Relaxed crystal structures

BaTiGe3O9 (P-6c2), relaxed in r2SCAN+rVV10:
{"group": "P-6c2", "cell": {"a": 6.797, "c": 10.183}, "sites": [["Ba", "2e", "2/3", "1/3", 0], ["Ti", "2c", "1/3", "2/3", 0], ["Ge", "6k", 0.078, 0.3007, 0.25], ["O", "6k", 0.2753, 0.2054, 0.25], ["O", "12l", 0.0854, 0.4423, 0.1076]]}

TiGe2SiO8 (C2), relaxed in r2SCAN+rVV10:
{"group": "C2", "cell": {"a": 7.114, "b": 7.093, "c": 6.979, "beta": 90.75}, "sites": [["Ti", "2a", 0, 0.32, 0], ["Si", "2b", 0, 0.6654, 0.5], ["Ge", "4c", 0.172, 0.9905, 0.2615], ["O", "4c", 0.0272, 0.1834, 0.2173], ["O", "4c", 0.7936, 0.4611, 0.0484], ["O", "4c", 0.8193, 0.5316, 0.4578], ["O", "4c", 0.0354, 0.7934, 0.3109]]}

RbGe3NbO9 (P-6c2), relaxed in r2SCAN+rVV10:
{"group": "P-6c2", "cell": {"a": 7.028, "c": 10.202}, "sites": [["Rb", "2e", "2/3", "1/3", 0], ["Nb", "2c", "1/3", "2/3", 0], ["Ge", "6k", 0.0747, 0.2897, 0.25], ["O", "6k", 0.2652, 0.1973, 0.25], ["O", "12l", 0.0995, 0.4396, 0.1102]]}

Ge3Si2O9 (C2), relaxed in r2SCAN+rVV10:
{"group": "C2", "cell": {"a": 8.643, "b": 4.811, "c": 10.121, "beta": 105.86}, "sites": [["Ge", "2b", 0, 0.372, 0.5], ["Ge", "4c", 0.056, 0.0001, 0.1608], ["Si", "4c", 0.7686, -0.0021, 0.272], ["O", "2a", 0, 0.1572, 0], ["O", "4c", 0.8447, 0.118, 0.4226], ["O", "4c", 0.8999, 0.8394, 0.2095], ["O", "4c", 0.6962, 0.2434, 0.161], ["O", "4c", 0.6302, 0.769, 0.2785]]}

GeSiO4 (R-3), relaxed in r2SCAN:
{"group": "R-3", "cell": {"a": 13.874, "c": 15.51}, "sites": [["Ge", "18f", -0.0021, 0.2256, 0.0991], ["Si", "18f", 0.7721, -0.0014, 0.1022], ["O", "18f", 0.9055, 0.0836, 0.1079], ["O", "18f", 0.9628, 0.3014, 0.1662], ["O", "18f", 0.1284, 0.2521, 0.1296], ["O", "18f", -0.0013, 0.2709, 0.9947]]}

Ge2SiO4(BO3) (P2), relaxed in r2SCAN+rVV10:
{"group": "P2", "cell": {"a": 6.82, "b": 6.814, "c": 7.119, "beta": 86.98}, "sites": [["Ge", "1a", 0, 0.0941, 0], ["Ge", "1d", 0.5, 0.034, 0.5], ["Ge", "1b", 0, 0.5274, 0.5], ["Ge", "1c", 0.5, 0.4766, 0], ["Si", "2e", 0.7401, 0.7718, 0.2372], ["B", "2e", 0.2774, 0.3039, 0.3167], ["O", "2e", 0.9136, 0.9178, 0.171], ["O", "2e", 0.5394, 0.8908, 0.2992], ["O", "2e", 0.6928, 0.6195, 0.0697], ["O", "2e", 0.8007, 0.6573, 0.4255], ["O", "2e", 0.1062, 0.4069, 0.303], ["O", "2e", 0.4273, 0.3152, 0.1817], ["O", "2e", 0.2935, 0.1811, 0.4675]]}

Ge2SiO4(BO3) (P1), relaxed in r2SCAN+rVV10:
{"group": "P1", "cell": {"a": 6.766, "b": 6.659, "c": 6.88, "alpha": 90.05, "beta": 87.28, "gamma": 87.67}, "sites": [["Ge", "1a", 0.02, 0.13, 0.05], ["Ge", "1a", 0.4904, 0.0244, 0.4419], ["Ge", "1a", -0.0224, 0.5749, 0.502], ["Ge", "1a", 0.4921, 0.4817, -0.0539], ["Si", "1a", 0.7372, 0.7652, 0.1703], ["Si", "1a", 0.2369, 0.8208, 0.7577], ["B", "1a", 0.2998, 0.3578, 0.3076], ["B", "1a", 0.7224, 0.2832, 0.6349], ["O", "1a", 0.9283, 0.8898, 0.1138], ["O", "1a", 0.202, 1.028, 0.8773], ["O", "1a", 0.5372, 0.9039, 0.2192], ["O", "1a", 0.4331, 0.8431, 0.6136], ["O", "1a", 0.6936, 0.626, -0.015], ["O", "1a", 0.2812, 0.6183, 0.8844], ["O", "1a", 0.7746, 0.6312, 0.364], ["O", "1a", 0.0398, 0.7806, 0.6376], ["O", "1a", 0.1802, 0.5243, 0.3385], ["O", "1a", 0.8943, 0.3831, 0.6537], ["O", "1a", 0.4372, 0.3427, 0.1551], ["O", "1a", 0.5632, 0.3057, 0.7653], ["O", "1a", 0.2873, 0.1959, 0.431], ["O", "1a", 0.7093, 0.1474, 0.487]]}

RbGe3TaO9 (P-6c2), relaxed in r2SCAN+rVV10:
{"group": "P-6c2", "cell": {"a": 7.029, "c": 10.18}, "sites": [["Rb", "2e", "2/3", "1/3", 0], ["Ta", "2c", "1/3", "2/3", 0], ["Ge", "6k", 0.0747, 0.2896, 0.25], ["O", "6k", 0.2651, 0.1971, 0.25], ["O", "12l", 0.0994, 0.4395, 0.1101]]}

Na2GeO3 (Ama2), relaxed in r2SCAN+rVV10:
{"group": "Ama2", "cell": {"a": 5.555, "b": 8.023, "c": 9.015}, "sites": [["Na", "4b", 0.25, 0.1388, 0.165], ["Na", "4a", 0, 0, 0.5435], ["Ge", "4b", 0.25, 0.8918, 0.8952], ["O", "4b", 0.25, 0.911, 0.7079], ["O", "4b", 0.25, 0.682, 0.9359], ["O", "4a", 0, 0, -0.0106]]}

NaGe3TaO9 (P-6c2), relaxed in r2SCAN+rVV10:
{"group": "P-6c2", "cell": {"a": 6.784, "c": 10.278}, "sites": [["Na", "2e", "2/3", "1/3", 0], ["Ta", "2c", "1/3", "2/3", 0], ["Ge", "6k", 0.0621, 0.2935, 0.25], ["O", "6k", 0.27, 0.2126, 0.25], ["O", "12l", 0.0807, 0.4414, 0.1088]]}

KGe3TaO9 (P-6c2), relaxed in r2SCAN+rVV10:
{"group": "P-6c2", "cell": {"a": 6.943, "c": 10.207}, "sites": [["K", "2e", "2/3", "1/3", 0], ["Ta", "2c", "1/3", "2/3", 0], ["Ge", "6k", 0.0704, 0.291, 0.25], ["O", "6k", 0.267, 0.2026, 0.25], ["O", "12l", 0.0926, 0.4403, 0.1096]]}
